Relaxed crystal structures

Be3Al2C3 (R-3m), relaxed in r2SCAN:
{"group": "R-3m", "cell": {"a": 3.218, "c": 47.381}, "sites": [["Be", "6c", 0, 0, 0.3206], ["Be", "6c", 0, 0, 0.0393], ["Be", "6c", 0, 0, 0.398], ["Al", "6c", 0, 0, 0.2342], ["Al", "6c", 0, 0, 0.1472], ["C", "6c", 0, 0, 0.3593], ["C", "6c", 0, 0, 0.0781], ["C", "6c", 0, 0, 0.1938]]}

AlF3 (R-3c), relaxed in r2SCAN:
{"group": "R-3c", "cell": {"a": 4.884, "c": 12.482}, "sites": [["Al", "6b", 0, 0, 0], ["F", "18e", 0.4137, 0, 0.25]]}

AlSi2C2N (Cmc21), relaxed in r2SCAN:
{"group": "Cmc2_1", "cell": {"a": 3.083, "b": 16.024, "c": 5.041}, "sites": [["Si", "4a", 0, 0.1103, 0], ["Si", "4a", 0, 0.4453, -0.0063], ["Al", "4a", 0, 0.7774, 0.0104], ["C", "4a", 0, 0.1082, 0.3697], ["C", "4a", 0, 0.4425, 0.3707], ["N", "4a", 0, 0.7824, 0.3927]]}
